Relaxed point defects in Al3SbTe3 (Pc)

Each is one defect in a periodic cell, named by the atoms that it adds and removes. Nearby atoms may have rearranged, and its site needn't be the most stable one. Unless it was free, the lattice is the bulk crystal's, which may come from another functional.

One interstitial Sb atom (Al24Sb9Te24, charge +1), loosely relaxed in r2SCAN+rVV10:
57
Lattice="-8.5383 -8.5259 -0.0211 8.5383 -8.5259 0.0211 -8.5074 0 11.917" pbc="T T T"
Al 4.35 -11.785 0.019
Al -4.073 -7.702 0.113
Al 4.382 -7.544 0.146
Te -1.872 -6.18 1.097
Sb -2.02 -8.948 1.441
Te 6.593 -7.623 1.438
Te -6.411 -7.549 1.417
Te -2.239 -11.989 1.471
Sb 2.122 -11.738 1.512
Te 2.057 -7.561 1.479
Sb 2.049 -3.223 1.461
Te -2.126 -2.69 1.581
Al -2.23 -14.162 2.959
Al -6.324 -5.41 2.973
Al 2.151 -5.388 2.987
Al -6.262 -9.634 3.065
Al 2.303 -9.627 3.168
Al -2.154 -4.842 3.209
Te -4.026 -9.529 4.33
Te -8.568 -9.585 4.41
Sb -8.558 -5.419 4.436
Te -0.005 -9.571 4.5
Te -4.048 -1.01 4.464
Te -4.304 -14.079 4.597
Te -4.248 -5.477 4.645
Sb 0.041 -5.343 4.61
Al -4.217 -11.685 5.751
Al -4.272 -3.127 5.875
Al 0.076 -11.765 5.965
Al -8.364 -11.666 6.026
Al -8.399 -7.51 6.092
Al 0.126 -7.505 6.2
Te -6.214 -16.085 7.437
Sb -10.621 -11.732 7.445
Sb -2.139 -11.732 7.418
Te -10.739 -7.575 7.378
Te -6.221 -7.615 7.394
Te -2.231 -7.561 7.415
Te -6.232 -11.49 7.525
Te -6.355 -3.058 7.498
Al -6.307 -13.873 8.72
Al -6.351 -5.411 8.666
Al -10.605 -5.399 8.883
Al -2.043 -5.41 8.95
Al -10.755 -9.643 9.073
Al -2.057 -9.643 9.099
Te -13.124 -9.669 10.217
Te -8.395 -5.431 10.331
Te -8.39 -14.008 10.403
Te -4.406 -9.622 10.392
Te 0.123 -9.51 10.399
Sb -12.787 -5.48 10.402
Sb -4.285 -5.475 10.363
Te -8.864 -9.393 10.91
Al -12.866 -11.802 11.774
Al -8.609 -3.14 11.761
Al -8.569 -11.842 11.876

One interstitial Sb atom (Al24Sb9Te24, charge +3), loosely relaxed in r2SCAN+rVV10:
57
Lattice="-8.5383 -8.5259 -0.0211 8.5383 -8.5259 0.0211 -8.5074 0 11.917" pbc="T T T"
Al -4.24 -11.638 0.015
Al 4.045 -7.415 0.029
Al -4.121 -7.427 0.07
Te -2.155 -15.454 1.112
Te -2.132 -3.168 1.435
Sb -0.484 -0.591 1.431
Sb -6.446 -11.671 1.525
Sb 2.037 -11.648 1.521
Te -2.01 -7.473 1.494
Te 1.918 -7.503 1.538
Te -2.131 -11.434 1.589
Te -6.375 -7.507 1.601
Al -2.233 -5.416 2.992
Al -6.391 -5.255 3.044
Al -2.238 -13.64 3.054
Al 2.148 -5.342 3.052
Al 2.266 -9.579 3.206
Al -6.151 -9.617 3.293
Te -4.007 -1.008 4.361
Sb -0.051 -13.85 4.536
Te -3.954 -9.574 4.521
Te -0.086 -9.494 4.45
Sb -0.055 -5.338 4.528
Te -4.293 -14.057 4.636
Te -8.512 -9.496 4.569
Te -4.298 -5.474 4.628
Al -4.29 -3.092 5.834
Al -4.298 -11.7 5.904
Al -8.517 -11.725 6.041
Al 0.042 -11.623 5.989
Al 0.116 -7.451 6.165
Al -8.443 -7.374 6.226
Te -10.809 -7.507 7.41
Te -6.196 -7.49 7.399
Te -2.237 -7.485 7.446
Te -6.256 -16.071 7.477
Sb -2.135 -11.698 7.51
Te -6.37 -11.507 7.549
Sb -2.193 -3.157 7.498
Te -6.377 -2.935 7.513
Al -6.411 -13.861 8.749
Al -6.41 -5.301 8.698
Al -10.604 -5.374 8.956
Al -2.063 -5.343 8.992
Al -10.562 -9.576 9.102
Al -2.138 -9.557 9.09
Sb -4.302 -13.847 10.41
Te -12.918 -9.511 10.376
Te -8.395 -9.494 10.434
Te -4.457 -9.528 10.371
Te -8.42 -5.631 10.429
Sb -4.336 -5.265 10.39
Te -8.425 -13.97 10.469
Te -8.432 -1.052 10.487
Al -8.497 -3.399 11.741
Al -8.592 -11.655 11.783
Al -4.325 -11.676 11.903

One interstitial Sb atom (Al24Sb9Te24, charge -1), loosely relaxed in r2SCAN+rVV10:
57
Lattice="-8.5383 -8.5259 -0.0211 8.5383 -8.5259 0.0211 -8.5074 0 11.917" pbc="T T T"
Al -4.12 -7.485 0.061
Al 4.304 -7.543 0.063
Sb 2.078 -3.184 1.294
Sb 2.133 -11.724 1.412
Te -2.12 -11.54 1.447
Te -1.997 -7.641 1.441
Te 1.983 -7.567 1.388
Te -6.437 -7.518 1.394
Te -2.022 -3.205 1.372
Te 6.257 -7.506 1.712
Al -2.196 -5.446 2.727
Al -2.294 -13.778 2.819
Al 2.144 -5.357 2.845
Al -6.342 -5.365 2.924
Al -6.273 -9.661 3
Al 2.271 -9.636 3.084
Sb -0.093 -13.944 4.313
Te -8.622 -9.614 4.279
Te -4.123 -9.59 4.374
Te -0.068 -9.581 4.371
Sb -0.044 -5.394 4.359
Te -4.081 -1.053 4.383
Te -4.339 -13.969 4.489
Te -4.203 -5.548 4.471
Al -4.227 -3.206 5.734
Al -0.029 -11.8 5.846
Al -4.387 -11.69 5.818
Al -8.467 -11.747 5.853
Al -8.401 -7.521 5.954
Al 0.167 -7.487 6.023
Sb -6.372 -3.554 7.194
Te -6.149 -16.002 7.266
Te -6.246 -7.76 7.296
Te -10.724 -7.579 7.278
Sb -2.208 -11.746 7.38
Te -2.117 -7.623 7.385
Sb -2.113 -3.233 7.378
Te -6.428 -11.589 7.516
Al -6.421 -13.94 8.74
Al -6.476 -5.659 8.741
Al -10.589 -5.431 8.829
Al -2.057 -5.435 8.873
Al -10.451 -9.634 8.978
Al -1.765 -9.687 9.108
Te -7.516 -1.814 9.162
Sb -4.266 -13.92 10.34
Te -12.763 -9.551 10.28
Te -4.336 -9.6 10.27
Sb -4.29 -5.444 10.329
Te -8.317 -9.522 10.358
Te -8.485 -14.007 10.45
Te -8.526 -5.64 10.455
Te -0.552 -9.007 11.318
Al -8.443 -3.088 11.389
Al -8.525 -11.676 11.712
Al -12.728 -11.744 11.774
Al -4.163 -11.716 11.833

One interstitial Sb atom (Al24Sb9Te24, charge -3), loosely relaxed in r2SCAN+rVV10:
57
Lattice="-8.5383 -8.5259 -0.0211 8.5383 -8.5259 0.0211 -8.5074 0 11.917" pbc="T T T"
Al -0.476 -11.941 0.091
Al -4.096 -7.435 0.105
Al 4.37 -6.597 0.813
Te 6.439 -8.078 1.023
Sb 1.969 -11.761 1.443
Te -1.891 -7.377 1.399
Te -6.368 -7.598 1.466
Te 1.972 -7.59 1.454
Sb 2.007 -3.157 1.479
Te -2.207 -3.062 1.507
Sb -0.922 -14.179 1.635
Te -2.568 -10.835 1.69
Al -3.255 -13.289 2.351
Al 2.383 -5.4 2.903
Al -2.168 -5.32 2.87
Al -6.521 -5.389 3.004
Al 2.272 -9.687 3.089
Al -6.249 -9.634 3.157
Sb 0.06 -5.326 4.382
Te -4.057 -1.065 4.366
Te -0.034 -9.604 4.461
Te -8.558 -9.455 4.492
Te -4.257 -5.508 4.504
Te -4.194 -13.966 4.704
Te -4.221 -9.4 4.696
Sb -8.583 -5.346 4.683
Al -4.252 -3.198 5.78
Al -8.435 -11.698 5.91
Al -4.272 -11.64 5.927
Al 0.146 -7.441 6.04
Al 0.185 -11.702 6.104
Al -8.213 -7.4 6.25
Te 2.416 -7.556 7.209
Te -2.151 -7.559 7.413
Te -10.626 -7.542 7.427
Sb -2.117 -3.198 7.404
Sb -2.094 -11.69 7.487
Te -6.363 -11.559 7.546
Te -6.203 -2.954 7.584
Te -6.132 -7.561 7.694
Al -6.312 -13.976 8.616
Al -10.547 -5.368 8.944
Al -1.964 -5.396 8.917
Al -6.312 -5.289 8.855
Al -10.564 -9.637 9.082
Al -2.092 -9.64 9.184
Te -12.959 -9.382 10.241
Te -8.298 -14.082 10.263
Te -8.3 -1.13 10.266
Sb -4.259 -13.89 10.378
Te -4.415 -9.577 10.351
Sb -4.156 -5.225 10.44
Te -8.511 -9.778 10.549
Te -8.409 -5.495 10.506
Al -4.329 -11.674 11.834
Al -12.849 -11.497 11.837
Al -8.63 -3.163 11.781

One interstitial Sb atom (Al24Sb9Te24, charge +2, atomic moments summing to 0.5 μB), loosely relaxed in r2SCAN+rVV10:
57
Lattice="-8.5383 -8.5259 -0.0211 8.5383 -8.5259 0.0211 -8.5074 0 11.917" pbc="T T T"
Al 4.226 -11.71 0.032
Al -4.24 -11.638 0.005
Al -4.115 -7.424 0.127
Al 4.129 -7.348 0.074
Te -2.102 -15.188 1.079
Sb -0.923 -0.616 1.377
Sb -6.437 -11.689 1.52
Sb 2.047 -11.666 1.526
Te -1.967 -7.622 1.482
Te -6.416 -7.467 1.507
Te 1.961 -7.485 1.529
Te -2.15 -3.413 1.524
Te -2.127 -11.361 1.579
Al -2.21 -5.615 3.019
Al -6.343 -5.302 3.021
Al -2.215 -13.534 3.099
Al 2.177 -5.338 3.063
Al -6.24 -9.566 3.186
Al 2.255 -9.58 3.184
Te -4.031 -0.991 4.36
Te -8.56 -9.496 4.536
Te -4.041 -9.539 4.466
Te -0.088 -9.494 4.454
Sb -0.028 -5.353 4.545
Sb -8.546 -5.315 4.517
Te -4.267 -14.022 4.66
Te -4.29 -5.507 4.658
Al -4.273 -3.099 5.809
Al -4.317 -11.647 5.878
Al -8.505 -11.7 6.022
Al 0.063 -11.624 5.992
Al 0.145 -7.456 6.178
Al -8.442 -7.396 6.206
Te -10.797 -7.506 7.418
Te -6.22 -7.512 7.435
Te -2.216 -7.501 7.448
Te -6.232 -16.078 7.487
Sb -10.721 -11.663 7.459
Sb -2.144 -11.678 7.479
Te -6.357 -2.934 7.507
Te -6.361 -11.506 7.552
Al -6.387 -13.86 8.748
Al -6.424 -5.3 8.693
Al -10.616 -5.351 8.94
Al -2.073 -5.331 8.962
Al -10.552 -9.572 9.118
Al -2.101 -9.571 9.101
Te -8.432 -13.968 10.431
Sb -4.29 -13.851 10.419
Te -12.908 -9.497 10.383
Te -8.358 -9.514 10.413
Te -8.44 -5.613 10.417
Sb -4.345 -5.256 10.361
Te -4.369 -9.516 10.467
Te -8.456 -1.066 10.564
Al -8.582 -11.662 11.783
Al -8.52 -3.425 11.814

One interstitial Sb atom (Al24Sb9Te24, charge -2, atomic moments summing to 0.5 μB), loosely relaxed in r2SCAN+rVV10:
57
Lattice="-8.5383 -8.5259 -0.0211 8.5383 -8.5259 0.0211 -8.5074 0 11.917" pbc="T T T"
Al -0.284 -11.925 0.149
Al -4.094 -7.43 0.087
Al 4.321 -6.636 0.763
Te 6.384 -8.126 0.975
Te -1.918 -7.446 1.421
Sb 2.079 -11.755 1.503
Te 1.935 -7.576 1.453
Te -6.364 -7.545 1.456
Sb 2.038 -3.166 1.46
Te -2.153 -3.072 1.528
Te -2.448 -10.99 1.583
Sb -0.924 -14.353 1.876
Al -3.284 -13.381 2.344
Al -2.111 -5.348 2.84
Al 2.358 -5.401 2.92
Al -6.274 -9.622 3.113
Al 2.274 -9.637 3.115
Al -6.289 -5.382 3.062
Te -0.055 -9.55 4.444
Te -8.6 -9.478 4.421
Sb 0.073 -5.319 4.396
Te -4.076 -1.01 4.412
Te -4.182 -9.465 4.571
Te -4.127 -5.509 4.571
Sb -8.441 -5.331 4.611
Te -4.231 -13.988 4.724
Al -4.248 -3.16 5.798
Al -8.455 -11.686 5.907
Al -4.314 -11.644 5.909
Al 0.131 -11.652 6.046
Al 0.124 -7.411 6.068
Al -8.282 -7.45 6.17
Te -6.216 -16.009 7.345
Sb -10.657 -11.688 7.405
Te -2.177 -7.55 7.424
Te -10.646 -7.545 7.421
Sb -2.123 -11.681 7.456
Te -6.255 -2.963 7.546
Te -6.392 -11.495 7.555
Te -6.174 -7.543 7.586
Al -6.4 -13.868 8.731
Al -6.394 -5.304 8.803
Al -10.586 -5.354 8.917
Al -2.052 -5.371 8.91
Al -10.499 -9.621 9.12
Al -2.066 -9.636 9.17
Te -12.924 -9.385 10.224
Te -4.395 -9.572 10.334
Te -8.283 -1.138 10.266
Te -8.447 -14.051 10.383
Sb -4.277 -13.859 10.393
Sb -4.256 -5.248 10.4
Te -8.46 -5.521 10.484
Te -8.425 -9.751 10.575
Al -4.257 -11.646 11.85
Al -12.847 -11.52 11.782
Al -8.603 -3.184 11.762

One interstitial Al atom (Al25Sb8Te24, charge +3), relaxed in r2SCAN+rVV10:
57
Lattice="-8.5383 -8.5259 -0.0211 8.5383 -8.5259 0.0211 -8.5074 0 11.917" pbc="T T T"
Al -4.209 -7.45 0.074
Al 4.333 -7.47 0.182
Te -6.573 -7.514 1.346
Sb 2.048 -11.698 1.446
Te -2.055 -7.598 1.443
Te 1.984 -7.516 1.433
Sb 2.07 -3.183 1.444
Te -2.025 -16.065 1.47
Te -2.15 -11.566 1.544
Te -2.155 -3.038 1.539
Al -2.114 -5.407 2.709
Al -2.244 -13.9 2.803
Al -6.504 -5.376 2.869
Al -6.443 -9.571 3.001
Al 2.159 -5.361 2.953
Al 2.21 -9.602 3.099
Sb -0.095 -13.848 4.441
Te -4.148 -9.575 4.353
Te -8.703 -9.539 4.364
Te -0.142 -9.544 4.372
Te -4.288 -5.356 4.425
Sb -0.063 -5.327 4.409
Te -4.144 -1.018 4.399
Te -4.283 -14.004 4.525
Al -4.381 -11.759 5.902
Al -8.542 -11.689 5.911
Al 0.003 -11.664 5.942
Al -4.375 -3.05 5.903
Al -8.576 -7.45 5.988
Al -4.384 -7.53 5.977
Al 0.176 -7.452 5.966
Sb -2.198 -11.708 7.427
Te -10.823 -7.527 7.372
Te 2.228 -7.527 7.447
Sb -2.196 -3.142 7.425
Te -6.455 -11.529 7.52
Te -2.145 -7.521 7.463
Te -6.449 -2.995 7.531
Te -6.452 -7.584 7.575
Al -6.504 -13.886 8.783
Al -10.656 -5.376 8.904
Al -6.472 -5.251 8.881
Al -2.136 -5.263 8.978
Al -10.601 -9.585 9.083
Al -2.094 -9.709 9.178
Te -12.956 -9.532 10.325
Sb -4.339 -13.873 10.376
Te -8.437 -9.517 10.422
Te -4.424 -9.538 10.401
Sb -4.325 -5.358 10.442
Te -8.419 -1.009 10.387
Te -8.554 -14.044 10.486
Te -8.549 -5.525 10.503
Al -8.606 -11.696 11.749
Al -8.606 -3.165 11.758
Al -12.763 -11.659 11.875
Al -4.245 -11.717 11.903

Te in place of one Al atom (Al23Sb8Te25, charge +3), loosely relaxed in r2SCAN+rVV10:
56
Lattice="-8.5383 -8.5259 -0.0211 8.5383 -8.5259 0.0211 -8.5074 0 11.917" pbc="T T T"
Al -4.294 -11.625 0.054
Al -4.142 -7.415 0.119
Al 4.414 -7.423 0.225
Te -1.883 -15.866 1.424
Te -6.508 -7.506 1.366
Te 2.016 -7.504 1.411
Sb 1.971 -3.192 1.424
Te -1.983 -7.513 1.467
Sb 2.173 -11.645 1.577
Te -2.175 -3 1.607
Te -2.451 -11.304 2.024
Al -2.213 -5.369 2.849
Al -2.268 -13.872 2.976
Al -6.387 -9.616 2.986
Al -6.399 -5.417 2.974
Al 2.123 -5.359 2.956
Al 2.123 -9.466 3.19
Te -4.006 -9.833 4.138
Te -4.164 -1.151 4.346
Te -8.626 -9.505 4.401
Sb -0.039 -13.83 4.497
Te -0.143 -9.502 4.509
Te -4.286 -5.595 4.548
Sb -0.064 -5.342 4.454
Te -4.349 -14.225 4.566
Al -4.246 -11.9 5.777
Al -4.327 -3.256 5.836
Al -8.483 -11.684 5.908
Al 0.086 -11.667 6.024
Al -8.584 -7.428 6.082
Al 0.029 -7.394 6.153
Te -10.922 -7.478 7.316
Sb -2.153 -11.689 7.438
Te -6.286 -11.538 7.394
Te -2.341 -7.508 7.384
Sb -2.142 -3.155 7.428
Te 2.152 -7.604 7.572
Te -6.335 -3.079 7.57
Te -6.601 -7.691 7.787
Al -6.322 -13.84 8.685
Al -10.619 -5.355 8.9
Al -2.102 -5.358 8.911
Al -10.479 -9.512 8.968
Al -6.479 -5.315 8.99
Al -2.007 -9.564 9.068
Te -8.022 -9.344 9.909
Te -8.392 -14.192 10.345
Sb -4.282 -13.845 10.406
Te -12.747 -9.516 10.384
Te -4.293 -9.472 10.421
Te -8.373 -1.008 10.382
Sb -4.242 -5.312 10.502
Te -8.585 -5.499 10.574
Te -8.681 -11.731 11.794
Al -8.697 -3.138 11.764
Al -4.175 -11.653 11.874

Te in place of one Al atom (Al23Sb8Te25, charge +1), relaxed in r2SCAN+rVV10:
56
Lattice="-8.5383 -8.5259 -0.0211 8.5383 -8.5259 0.0211 -8.5074 0 11.917" pbc="T T T"
Al -4.251 -11.651 0.021
Al -4.168 -7.425 0.139
Al 4.378 -7.415 0.19
Te -6.51 -7.516 1.435
Sb 2.022 -3.184 1.434
Te -1.985 -15.934 1.502
Te -2.003 -7.46 1.489
Te 2.036 -7.491 1.489
Te -2.14 -2.993 1.502
Sb 2.201 -11.63 1.581
Te -2.323 -11.309 1.854
Al -2.222 -5.3 2.833
Al -2.264 -13.797 2.896
Al -6.415 -5.384 2.992
Al 2.13 -5.323 3.004
Al -6.358 -9.629 3.069
Al 2.228 -9.494 3.231
Te -4.095 -9.714 4.325
Te -8.636 -9.531 4.426
Te -0.117 -9.53 4.447
Te -4.061 -1.098 4.399
Sb -0.082 -13.84 4.477
Te -4.269 -5.506 4.532
Sb -0.087 -5.329 4.467
Te -4.308 -14.089 4.568
Al -4.364 -11.785 5.875
Al -4.303 -3.196 5.875
Al -8.504 -11.685 5.965
Al 0.05 -11.675 6.003
Al -8.443 -7.432 6.089
Al 0.071 -7.442 6.116
Te 2.324 -7.598 7.292
Te -10.807 -7.524 7.334
Te -2.306 -7.547 7.33
Sb -2.188 -11.711 7.448
Te -6.258 -7.532 7.408
Sb -10.674 -11.717 7.501
Te -6.365 -3.02 7.549
Te -6.415 -11.604 7.579
Al -6.478 -14.037 8.729
Al -6.406 -5.367 8.794
Al -2.041 -5.457 8.948
Al -10.647 -5.389 8.901
Al -2.056 -9.581 9.062
Al -10.567 -9.539 9.076
Te -8.392 -1.038 10.339
Te -8.473 -14.522 10.382
Sb -4.34 -13.894 10.38
Te -12.9 -9.511 10.381
Te -4.377 -9.476 10.389
Te -8.505 -5.53 10.448
Sb -4.258 -5.324 10.442
Te -8.439 -9.094 10.475
Te -8.584 -11.657 11.664
Al -8.608 -3.192 11.706
Al -4.194 -11.677 11.83

Te in place of one Al atom (Al23Sb8Te25, charge +2, atomic moments summing to 0.6 μB), loosely relaxed in r2SCAN+rVV10:
56
Lattice="-8.5383 -8.5259 -0.0211 8.5383 -8.5259 0.0211 -8.5074 0 11.917" pbc="T T T"
Al -4.262 -11.638 0.046
Al -4.156 -7.419 0.127
Al 4.403 -7.413 0.208
Te -1.918 -15.881 1.447
Te -6.515 -7.506 1.391
Te 2.025 -7.5 1.436
Sb 2.001 -3.168 1.44
Te -1.987 -7.493 1.465
Sb 2.191 -11.62 1.584
Te -2.182 -2.994 1.582
Te -2.396 -11.268 1.958
Al -2.215 -5.35 2.846
Al -2.254 -13.809 2.914
Al -6.37 -9.603 3.046
Al -6.407 -5.395 2.969
Al 2.13 -5.34 2.967
Al 2.187 -9.467 3.216
Te -4.087 -9.704 4.295
Te -8.646 -9.514 4.409
Te -4.119 -1.094 4.408
Te -4.315 -14.133 4.547
Sb -0.054 -13.834 4.482
Te -0.131 -9.52 4.467
Te -4.291 -5.546 4.542
Sb -0.069 -5.337 4.455
Al -4.299 -11.82 5.806
Al -4.318 -3.22 5.849
Al -8.492 -11.684 5.928
Al 0.068 -11.671 6.007
Al -8.552 -7.429 6.081
Al 0.045 -7.425 6.127
Te -10.884 -7.494 7.344
Te -2.332 -7.543 7.348
Sb -2.168 -11.706 7.435
Te 2.249 -7.636 7.396
Te -6.338 -11.59 7.466
Sb -2.145 -3.174 7.455
Te -6.354 -3.073 7.558
Te -6.551 -7.672 7.731
Al -6.388 -13.957 8.67
Al -10.632 -5.362 8.916
Al -2.079 -5.409 8.901
Al -6.472 -5.335 8.937
Al -10.487 -9.54 9.013
Al -2.011 -9.582 9.055
Te -8.086 -9.377 10.068
Te -8.426 -14.36 10.293
Sb -4.322 -13.871 10.388
Te -12.783 -9.517 10.382
Te -4.302 -9.476 10.413
Te -8.364 -1.02 10.355
Sb -4.246 -5.315 10.469
Te -8.566 -5.489 10.557
Te -8.678 -11.699 11.825
Al -8.667 -3.137 11.767
Al -4.188 -11.672 11.851

Sb in place of one Al atom (Al23Sb9Te24, charge +2), loosely relaxed in r2SCAN+rVV10:
56
Lattice="-8.5383 -8.5259 -0.0211 8.5383 -8.5259 0.0211 -8.5074 0 11.917" pbc="T T T"
Al -4.298 -11.644 0.038
Al -4.16 -7.417 0.122
Al 4.398 -7.418 0.204
Te -1.917 -15.882 1.439
Te -6.515 -7.517 1.386
Te 2.024 -7.515 1.429
Sb 1.985 -3.194 1.444
Sb 2.139 -11.673 1.535
Te -1.989 -7.496 1.455
Te -2.166 -3 1.585
Te -2.399 -11.316 1.933
Al -2.22 -5.355 2.842
Al -2.262 -13.848 2.951
Al -6.376 -9.618 3.03
Al -6.408 -5.406 2.967
Al 2.133 -5.366 2.973
Al 2.191 -9.524 3.174
Te -4.051 -9.739 4.229
Te -8.641 -9.503 4.404
Te -4.132 -1.074 4.407
Sb -0.05 -13.839 4.493
Te -0.11 -9.509 4.477
Te -4.291 -5.555 4.537
Sb -0.071 -5.344 4.452
Te -4.326 -14.16 4.577
Al -4.286 -11.826 5.799
Al -4.326 -3.214 5.816
Al -8.494 -11.68 5.911
Al 0.073 -11.666 6.006
Al -8.506 -7.431 6.098
Al 0.064 -7.412 6.14
Te -10.852 -7.504 7.349
Sb -2.163 -11.698 7.437
Te -6.332 -11.539 7.441
Te -2.298 -7.528 7.382
Sb -2.158 -3.175 7.425
Te 2.227 -7.569 7.491
Te -6.343 -3.052 7.545
Te -6.465 -7.656 7.672
Al -6.371 -13.864 8.709
Al -10.615 -5.365 8.906
Al -2.098 -5.375 8.911
Al -6.454 -5.339 8.887
Al -10.526 -9.566 9.009
Al -2.008 -9.583 9.078
Te -8.159 -9.485 10.123
Te -8.438 -14.151 10.388
Sb -4.292 -13.855 10.396
Te -12.811 -9.52 10.384
Te -4.31 -9.485 10.419
Te -8.375 -1.016 10.391
Te -8.541 -5.506 10.527
Sb -4.261 -5.317 10.467
Sb -8.723 -11.68 11.811
Al -8.667 -3.161 11.756
Al -4.19 -11.668 11.879

Sb in place of one Al atom (Al23Sb9Te24, charge +1, atomic moments summing to 0.6 μB), relaxed in r2SCAN+rVV10:
56
Lattice="-8.5383 -8.5259 -0.0211 8.5383 -8.5259 0.0211 -8.5074 0 11.917" pbc="T T T"
Al -4.273 -11.659 0.045
Al -4.163 -7.434 0.133
Al 4.389 -7.421 0.183
Te -6.512 -7.52 1.413
Te -1.949 -15.9 1.457
Sb 2.132 -11.668 1.518
Te -1.989 -7.488 1.463
Te 2.036 -7.507 1.453
Sb 2.009 -3.176 1.467
Te -2.165 -3.012 1.552
Te -2.414 -11.333 1.92
Al -2.22 -5.345 2.841
Al -2.265 -13.814 2.91
Al -6.406 -5.384 2.964
Al 2.138 -5.35 2.988
Al -6.362 -9.608 3.092
Al 2.206 -9.54 3.175
Te -4.175 -9.57 4.45
Te -8.669 -9.516 4.411
Te -0.123 -9.526 4.444
Te -4.115 -1.06 4.409
Sb -0.064 -13.845 4.47
Te -4.284 -5.519 4.536
Sb -0.073 -5.339 4.459
Te -4.311 -14.087 4.577
Al -4.329 -11.751 5.825
Al -4.323 -3.189 5.83
Al -8.501 -11.68 5.935
Al 0.059 -11.675 5.987
Al -8.466 -7.43 6.086
Al 0.08 -7.44 6.116
Sb -2.173 -11.707 7.433
Te 2.294 -7.602 7.375
Te -10.809 -7.51 7.361
Te -2.28 -7.542 7.366
Te -6.372 -11.578 7.505
Te -6.332 -7.55 7.504
Sb -2.16 -3.184 7.454
Te -6.362 -3.03 7.538
Al -6.386 -13.952 8.687
Al -6.431 -5.342 8.84
Al -10.612 -5.368 8.914
Al -2.063 -5.407 8.918
Al -10.533 -9.571 9.043
Al -2.016 -9.596 9.072
Te -8.415 -14.297 10.336
Te -8.25 -9.433 10.258
Sb -4.302 -13.882 10.388
Te -12.842 -9.528 10.385
Te -4.332 -9.493 10.398
Sb -4.254 -5.319 10.448
Te -8.381 -1.032 10.387
Te -8.511 -5.511 10.506
Sb -8.747 -11.723 11.787
Al -8.633 -3.175 11.76
Al -4.206 -11.682 11.86

Al in place of one Te atom (Al25Sb8Te23, charge +1), relaxed in r2SCAN+rVV10:
56
Lattice="-8.5383 -8.5259 -0.0211 8.5383 -8.5259 0.0211 -8.5074 0 11.917" pbc="T T T"
Al 4.284 -11.713 0.028
Al -0.146 -11.613 0.034
Al 4.384 -7.485 0.172
Al -1.639 -7.303 0.571
Te -6.39 -7.545 1.376
Te -1.975 -16.042 1.465
Sb 2.077 -11.687 1.522
Te 2.083 -7.522 1.533
Sb 2.041 -3.185 1.507
Te -2.244 -11.526 1.635
Te -2.163 -3.078 1.627
Al -1.883 -5.576 2.626
Al -2.19 -13.908 2.87
Al -6.281 -5.408 2.934
Al 2.216 -5.349 3.043
Al -6.311 -9.585 3.108
Al 2.25 -9.617 3.209
Te -8.669 -9.516 4.381
Te -0.109 -9.506 4.45
Te -4.072 -5.587 4.372
Sb -8.528 -5.373 4.4
Te -4.163 -9.487 4.479
Sb 0.015 -5.361 4.506
Te -4.222 -14.033 4.593
Te -4.144 -1.04 4.554
Al -4.319 -11.665 5.81
Al -4.26 -3.293 5.775
Al -8.491 -11.66 5.917
Al 0.041 -11.717 5.926
Al -8.456 -7.456 6.087
Al 0.104 -7.451 6.168
Sb -2.171 -11.674 7.41
Te -10.807 -7.51 7.383
Te -2.247 -7.504 7.44
Te -6.289 -16.022 7.511
Te -6.395 -11.502 7.503
Te -6.344 -7.612 7.51
Te -6.366 -3.169 7.467
Sb -2.136 -3.18 7.456
Al -6.521 -13.816 8.782
Al -6.495 -5.467 8.853
Al -10.765 -5.325 8.876
Al -2.122 -5.352 8.975
Al -10.702 -9.58 9.071
Al -2.046 -9.598 9.102
Te -13.078 -9.666 10.223
Sb -4.401 -13.859 10.395
Te -4.376 -9.56 10.418
Te -8.382 -1.007 10.368
Te -8.546 -13.855 10.534
Sb -4.344 -5.388 10.45
Te -8.716 -5.438 10.586
Te -8.754 -9.207 10.838
Al -12.617 -7.585 11.838
Al -12.821 -11.706 11.891
Al -8.65 -3.059 11.856

Al in place of one Te atom (Al25Sb8Te23, charge +3), loosely relaxed in r2SCAN+rVV10:
56
Lattice="-8.5383 -8.5259 -0.0211 8.5383 -8.5259 0.0211 -8.5074 0 11.917" pbc="T T T"
Al -4.29 -11.657 0.005
Al -0.144 -11.696 0.004
Al 4.258 -7.439 0.032
Al -3.805 -7.365 0.241
Al -0.787 -7.416 0.359
Te -6.195 -7.526 1.445
Sb 2.054 -11.685 1.507
Te 6.339 -7.585 1.495
Te 1.872 -7.505 1.502
Sb 2.051 -3.136 1.509
Te -2.218 -11.535 1.64
Te -2.198 -3.05 1.584
Al -2.177 -5.371 2.814
Al -2.275 -13.93 2.853
Al -6.37 -5.369 2.959
Al 2.136 -5.298 3.02
Al 2.146 -9.653 3.223
Al -6.284 -9.593 3.174
Sb -0.076 -13.921 4.412
Te -8.672 -9.531 4.372
Te -0.196 -9.529 4.441
Te -4.151 -9.55 4.549
Te -4.233 -5.571 4.506
Sb -0.068 -5.425 4.465
Te -4.175 -1.029 4.452
Te -4.311 -14.079 4.568
Al -4.339 -3.194 5.814
Al -8.556 -11.691 5.904
Al -4.368 -11.738 5.855
Al -0.014 -11.733 5.924
Al -8.458 -7.467 6.072
Al 0.071 -7.5 6.178
Te -10.813 -7.507 7.35
Sb -2.2 -11.696 7.43
Te -2.275 -7.503 7.438
Sb -2.19 -3.184 7.448
Te -6.453 -11.669 7.539
Te -6.313 -7.612 7.45
Te 2.253 -7.585 7.497
Te -6.428 -3.075 7.498
Al -6.417 -5.431 8.738
Al -6.505 -13.981 8.864
Al -10.726 -5.352 8.87
Al -10.647 -9.566 9.003
Al -2.097 -5.361 8.97
Al -2.048 -9.596 9.094
Te -4.433 -9.536 10.321
Sb -4.342 -5.288 10.402
Te -8.389 -0.986 10.391
Sb -4.293 -13.867 10.482
Te -12.826 -9.41 10.491
Te -8.591 -5.381 10.501
Te -8.561 -13.97 10.581
Te -8.51 -9.405 10.554
Al -4.275 -11.634 11.905
Al -8.617 -3.037 11.865
